Relaxed structures from a DFT study of Sn at the coincidence interface of Cu(111) with N-terminated TiN(111)

They can include metastable forms and reference structures, such as a clean host or a free molecule. Learned potentials proposed many of the starting structures, and made any amorphous part.

A slab (Cu83N36SnTi27), relaxed in r2SCAN with the first 30 atoms held:
147
Lattice="7.5849 4.3791 0 -7.5849 4.3791 0 0 0 34.14" pbc="T T F"
Ti -0.851 1.46 12.562
Ti -3.37 2.925 12.562
Ti 1.687 2.925 12.562
Ti -5.908 4.39 12.562
Ti -0.851 4.39 12.562
Ti 4.206 4.39 12.562
Ti -3.38 5.839 12.562
Ti 1.677 5.839 12.562
Ti -0.842 7.304 12.562
N -5.062 2.925 13.506
N -0.005 2.925 13.506
N 5.052 2.925 13.506
N -0.005 0.006 13.638
N -2.534 1.465 13.649
N 2.523 1.465 13.649
N -2.534 4.385 13.638
N 2.523 4.385 13.638
N -0.005 5.844 13.649
Cu -1.256 0.756 15.253
Cu -2.558 2.927 15.253
Cu 2.499 2.927 15.253
Cu -6.316 5.093 15.253
Cu -3.784 5.134 15.253
Cu -1.259 5.093 15.253
Cu 1.273 5.135 15.253
Cu 3.798 5.093 15.253
Cu -0.029 7.306 15.253
Cu -5.062 2.925 15.401
Cu -0.005 2.925 15.401
Cu 5.052 2.925 15.401
N -0.005 0.006 6.501
N -2.534 1.465 6.501
N 2.523 1.465 6.501
N -5.062 2.925 6.501
N -0.005 2.925 6.501
N 5.051 2.925 6.501
N -2.533 4.385 6.501
N 2.523 4.385 6.501
N -0.005 5.844 6.501
Ti 0.837 1.465 7.309
Ti -1.691 2.925 7.309
Ti 3.366 2.925 7.308
Ti -4.219 4.385 7.309
Ti 0.838 4.385 7.309
Ti 5.894 4.385 7.309
Ti -1.691 5.845 7.309
Ti 3.366 5.845 7.309
Ti 0.838 7.304 7.308
N -0.848 1.464 8.846
N -3.375 2.925 8.846
N 1.681 2.925 8.846
N -5.905 4.385 8.845
N -0.848 4.385 8.846
N 4.209 4.385 8.846
N -3.376 5.843 8.846
N 1.68 5.843 8.845
N -0.847 7.304 8.845
Ti -0.004 0.004 9.991
Ti -2.533 1.464 9.992
Ti 2.524 1.464 9.992
Ti -5.061 2.924 9.993
Ti -0.005 2.924 9.993
Ti 5.052 2.924 9.993
Ti -2.533 4.383 9.991
Ti 2.524 4.384 9.991
Ti -0.004 5.843 9.992
N 0.838 1.465 11.236
N -1.69 2.924 11.236
N 3.366 2.924 11.236
N -4.219 4.384 11.236
N 0.838 4.384 11.236
N 5.894 4.384 11.236
N -1.69 5.844 11.236
N 3.367 5.844 11.236
N 0.838 7.303 11.236
Cu -0.004 0.005 17.307
Cu -2.533 4.384 17.307
Cu 2.524 4.383 17.307
Cu -1.282 2.197 17.355
Cu 1.264 2.184 17.352
Cu 3.776 2.196 17.351
Cu -5.054 4.394 17.352
Cu 0.001 4.396 17.355
Cu 5.061 4.396 17.354
Cu -1.262 6.564 17.354
Cu 1.248 6.572 17.355
Cu 3.793 6.561 17.355
Cu -2.532 1.464 19.427
Cu -0.006 1.461 19.405
Cu 2.525 1.465 19.413
Cu -6.327 3.655 19.405
Cu -3.793 3.654 19.405
Cu -1.276 3.659 19.409
Cu 1.263 3.655 19.405
Cu 3.788 3.657 19.405
Cu 6.327 3.659 19.41
Cu -2.532 5.841 19.405
Cu -0.004 5.845 19.427
Cu 2.523 5.833 19.409
Cu -1.258 0.742 21.488
Cu 1.263 0.735 21.469
Cu -2.534 2.928 21.486
Cu -0.012 2.935 21.464
Cu 2.529 2.929 21.469
Cu 5.071 2.934 21.466
Cu -3.789 5.114 21.469
Cu -1.269 5.121 21.488
Cu 1.263 5.108 21.487
Cu 3.795 5.108 21.488
Cu 0.008 7.307 21.488
Cu 2.53 7.289 21.464
Cu 1.224 2.215 23.501
Cu 3.826 2.215 23.5
Cu -5.06 4.34 23.501
Cu -0.004 0.003 23.557
Cu -1.28 2.201 23.557
Cu -2.532 4.382 23.556
Cu -0.017 4.391 23.557
Cu 2.524 4.383 23.556
Cu 5.068 4.389 23.556
Cu -1.255 6.582 23.556
Cu 1.261 6.558 23.557
Cu 3.788 6.556 23.557
Cu -2.528 1.465 25.64
Cu -0.07 1.464 25.644
Cu -3.756 3.595 25.642
Cu -1.262 3.654 25.642
Cu 1.231 3.715 25.642
Cu 3.825 3.716 25.643
Cu 6.318 3.653 25.641
Cu -2.459 5.842 25.643
Cu 0 5.844 25.64
Cu 2.528 5.847 25.641
Cu 1.228 7.974 25.644
Sn 2.528 1.464 25.688
Cu -5.056 2.933 27.713
Cu -2.512 2.917 27.704
Cu 0.007 2.921 27.713
Cu 5.049 2.92 27.714
Cu -1.251 5.104 27.705
Cu 1.266 5.132 27.704
Cu 3.79 5.131 27.705
Cu 6.307 5.103 27.706
Cu -0.016 7.298 27.706
Cu 1.22 0.709 27.84
Cu 2.528 2.977 27.838
Cu -3.748 5.088 27.839

A slab (Cu83N36SnTi27), relaxed in r2SCAN with the first 30 atoms held:
147
Lattice="7.5849 4.3791 0 -7.5849 4.3791 0 0 0 34.14" pbc="T T F"
Ti -0.851 1.46 12.562
Ti -3.37 2.925 12.562
Ti 1.687 2.925 12.562
Ti -5.908 4.39 12.562
Ti -0.851 4.39 12.562
Ti 4.206 4.39 12.562
Ti -3.38 5.839 12.562
Ti 1.677 5.839 12.562
Ti -0.842 7.304 12.562
N -5.062 2.925 13.506
N -0.005 2.925 13.506
N 5.052 2.925 13.506
N -0.005 0.006 13.638
N -2.534 1.465 13.649
N 2.523 1.465 13.649
N -2.534 4.385 13.638
N 2.523 4.385 13.638
N -0.005 5.844 13.649
Cu -1.256 0.756 15.253
Cu -2.558 2.927 15.253
Cu 2.499 2.927 15.253
Cu -6.316 5.093 15.253
Cu -3.784 5.134 15.253
Cu -1.259 5.093 15.253
Cu 1.273 5.135 15.253
Cu 3.798 5.093 15.253
Cu -0.029 7.306 15.253
Cu -5.062 2.925 15.401
Cu -0.005 2.925 15.401
Cu 5.052 2.925 15.401
N -0.005 0.006 6.503
N -2.533 1.465 6.503
N 2.523 1.466 6.503
N -5.062 2.925 6.503
N -0.006 2.925 6.502
N 5.051 2.925 6.503
N -2.534 4.385 6.503
N 2.523 4.385 6.503
N -0.005 5.845 6.503
Ti 0.837 1.466 7.31
Ti -1.69 2.925 7.311
Ti 3.366 2.925 7.311
Ti -4.219 4.385 7.31
Ti 0.837 4.385 7.31
Ti 5.894 4.385 7.31
Ti -1.691 5.845 7.31
Ti 3.366 5.845 7.31
Ti 0.838 7.304 7.311
N -0.848 1.464 8.846
N -3.375 2.925 8.846
N 1.681 2.925 8.847
N -5.905 4.385 8.847
N -0.848 4.385 8.847
N 4.209 4.385 8.847
N -3.376 5.843 8.847
N 1.68 5.843 8.847
N -0.847 7.304 8.847
Ti -0.005 0.004 9.992
Ti -2.533 1.464 9.992
Ti 2.524 1.464 9.992
Ti -5.061 2.924 9.994
Ti -0.005 2.924 9.993
Ti 5.052 2.924 9.994
Ti -2.533 4.384 9.992
Ti 2.524 4.383 9.992
Ti -0.004 5.843 9.992
N 0.838 1.465 11.236
N -1.69 2.925 11.236
N 3.366 2.924 11.237
N -4.219 4.384 11.236
N 0.838 4.384 11.236
N 5.894 4.384 11.236
N -1.69 5.844 11.236
N 3.366 5.844 11.236
N 0.838 7.303 11.236
Cu -0.004 0.003 17.308
Cu -2.534 4.383 17.308
Cu 2.523 4.383 17.31
Cu -1.281 2.195 17.354
Cu 1.264 2.182 17.356
Cu 3.775 2.194 17.355
Cu -5.055 4.394 17.354
Cu 0.001 4.395 17.354
Cu 5.059 4.394 17.355
Cu -1.264 6.563 17.354
Cu 1.246 6.573 17.353
Cu 3.794 6.561 17.354
Cu -2.534 1.463 19.424
Cu -0.008 1.456 19.409
Cu 2.522 1.461 19.423
Cu -3.793 3.652 19.409
Cu -1.274 3.655 19.409
Cu 1.263 3.654 19.408
Cu 3.784 3.654 19.408
Cu 6.321 3.653 19.409
Cu -2.534 5.836 19.409
Cu -0.006 5.842 19.424
Cu 2.521 5.838 19.41
Cu 1.255 8.032 19.409
Cu 1.259 0.731 21.481
Cu -5.059 2.924 21.476
Cu -2.531 2.922 21.483
Cu -0.003 2.921 21.472
Cu 2.525 2.922 21.478
Cu 5.054 2.921 21.473
Cu -3.795 5.111 21.481
Cu -1.267 5.109 21.485
Cu 1.262 5.111 21.481
Cu 3.788 5.111 21.481
Cu 6.316 5.109 21.484
Cu -0.003 7.302 21.483
Cu -1.269 2.189 23.546
Cu 1.26 2.191 23.543
Cu 3.787 2.191 23.544
Cu -5.062 4.384 23.55
Cu -2.534 4.379 23.547
Cu -0.001 4.376 23.55
Cu 2.523 4.377 23.546
Cu 7.579 4.379 23.547
Cu -1.27 6.567 23.546
Cu 1.26 6.569 23.546
Cu 3.785 6.57 23.546
Cu 5.046 4.376 23.551
Cu 0.004 1.464 25.602
Cu 2.526 1.476 25.622
Cu -1.262 3.65 25.603
Cu 1.275 3.643 25.623
Cu 3.778 3.643 25.623
Cu 6.315 3.65 25.602
Cu -6.321 3.653 25.603
Cu -3.796 3.653 25.604
Cu -2.536 5.842 25.604
Cu 0 5.838 25.603
Cu 2.526 5.833 25.605
Cu 5.053 5.837 25.601
Cu -5.06 2.922 27.639
Cu -2.532 2.92 27.64
Cu -1.265 5.107 27.639
Cu 6.315 5.107 27.637
Cu -0.003 7.298 27.641
Cu -0.043 2.916 27.659
Cu -6.346 5.075 27.659
Cu -3.774 5.076 27.662
Cu 1.242 5.145 27.664
Cu 3.808 5.146 27.661
Cu -2.491 7.295 27.66
Sn 2.526 2.918 28.285
